Relaxed surfaces of HgCd2Te2Se (Cmc21)

Miller indices refer to the conventional cell with roughly a = 13.7 Å, b = 7.9 Å, c = 7.5 Å. A slab's termination, or an adsorbate's site, needn't be the most stable one. Unless it was free, the lattice is the bulk crystal's, which may come from another functional.

A (100) slab (8 Cd, 4 Hg, 4 Se and 8 Te atoms), relaxed in r2SCAN+rVV10:
24
Lattice="7.4086 0 0 0 7.8038 0 0 0 25.6209" pbc="T T F"
Te 4.754 2.498 6.939
Te 1.049 5.305 6.939
Cd 7.334 2.943 7.848
Cd 3.629 4.861 7.848
Hg 3.752 1.361 9.263
Hg 0.048 6.442 9.263
Se 1.051 1.218 9.449
Se 4.755 6.586 9.449
Cd 0.232 2.5 11.627
Te 4.801 2.6 11.606
Te 1.097 5.204 11.606
Cd 3.936 5.304 11.627
Te 1.097 1.302 14.015
Cd 3.936 1.402 13.994
Cd 0.232 6.402 13.994
Te 4.801 6.502 14.015
Se 4.755 2.684 16.172
Se 1.051 5.12 16.172
Hg 0.048 2.541 16.357
Hg 3.752 5.263 16.357
Cd 3.629 0.959 17.773
Cd 7.334 6.845 17.773
Te 1.049 1.403 18.682
Te 4.754 6.4 18.682

A (110) slab (12 Cd, 6 Hg, 6 Se and 12 Te atoms), relaxed in r2SCAN+rVV10 with the first 12 atoms held:
36
Lattice="7.4086 0 0 0 7.8073 0 0 0 32.5398" pbc="T T F"
Se 1.007 0.611 13.949
Hg 3.678 0.641 14.001
Cd 0.164 3.109 14.005
Te 4.752 3.242 14.028
Cd 0.164 7.216 16.14
Te 1.047 4.537 16.273
Te 4.752 7.17 16.267
Cd 3.869 4.491 16.4
Te 1.047 0.658 18.511
Cd 3.869 0.791 18.535
Hg 7.382 3.259 18.539
Se 4.711 3.289 18.59
Te 4.652 7.352 7.045
Se 0.928 4.442 7.113
Hg 3.343 5.065 7.768
Cd 7.19 6.633 7.823
Cd 0.143 3.336 9.359
Cd 3.891 0.59 9.541
Te 1.034 0.65 9.531
Te 4.718 3.312 9.5
Te 1.043 4.562 11.754
Cd 3.875 4.717 11.794
Se 4.69 7.23 11.791
Hg 7.365 7.158 11.805
Se 0.985 4.477 20.749
Hg 3.66 4.549 20.735
Cd 0.171 6.991 20.745
Te 4.747 7.145 20.786
Te 1.013 0.588 23.04
Cd 0.187 3.31 22.999
Te 4.738 3.25 23.009
Cd 3.848 0.564 23.181
Cd 3.485 5.074 24.717
Hg 7.048 6.642 24.772
Se 4.632 7.266 25.427
Te 0.948 4.355 25.495

A (010) slab (20 Cd, 10 Hg, 10 Se and 20 Te atoms), relaxed in r2SCAN+rVV10 with the first 24 atoms held:
60
Lattice="7.4086 0 0 0 13.5246 0 0 0 31.4441" pbc="T T F"
Cd 0.164 4.626 12.389
Cd 0.164 8.899 12.389
Se 4.711 0 12.548
Hg 7.382 0 12.489
Te 4.752 4.523 12.475
Te 4.752 9.002 12.475
Se 1.007 0 14.994
Hg 3.678 0 15.053
Te 1.047 4.523 15.067
Te 1.047 9.002 15.067
Cd 3.869 4.626 15.154
Cd 3.869 8.899 15.154
Cd 0.164 2.136 16.29
Cd 0.164 11.388 16.29
Te 4.752 2.239 16.377
Hg 7.382 6.762 16.391
Te 4.752 11.285 16.377
Se 4.711 6.762 16.45
Se 1.007 6.762 18.896
Te 1.047 2.239 18.969
Hg 3.678 6.762 18.955
Te 1.047 11.285 18.969
Cd 3.869 2.136 19.056
Cd 3.869 11.388 19.056
Te 0.858 4.484 6.982
Te 0.858 9.04 6.982
Se 0.827 0 7.071
Hg 3.217 0 7.908
Cd 3.377 4.632 8
Cd 3.377 8.893 8
Cd 0.231 2.166 8.445
Hg 0.198 6.762 8.443
Cd 0.231 11.358 8.445
Te 4.742 2.245 8.565
Se 4.727 6.762 8.644
Te 4.742 11.28 8.565
Se 0.988 6.762 11.061
Te 1.038 2.243 11.158
Hg 3.669 6.762 11.153
Te 1.038 11.282 11.158
Cd 3.867 2.139 11.259
Cd 3.867 11.386 11.259
Cd 0.163 4.624 20.185
Cd 0.163 8.901 20.185
Hg 7.373 0 20.291
Te 4.742 4.52 20.286
Te 4.742 9.005 20.286
Se 4.692 0 20.383
Se 1.023 0 22.8
Te 1.038 4.518 22.879
Te 1.038 9.007 22.879
Hg 3.902 0 23.001
Cd 3.935 4.596 22.999
Cd 3.935 8.929 22.999
Cd 7.082 2.131 23.444
Cd 7.082 11.394 23.444
Hg 6.921 6.762 23.536
Se 4.532 6.762 24.373
Te 4.563 2.278 24.462
Te 4.563 11.246 24.462
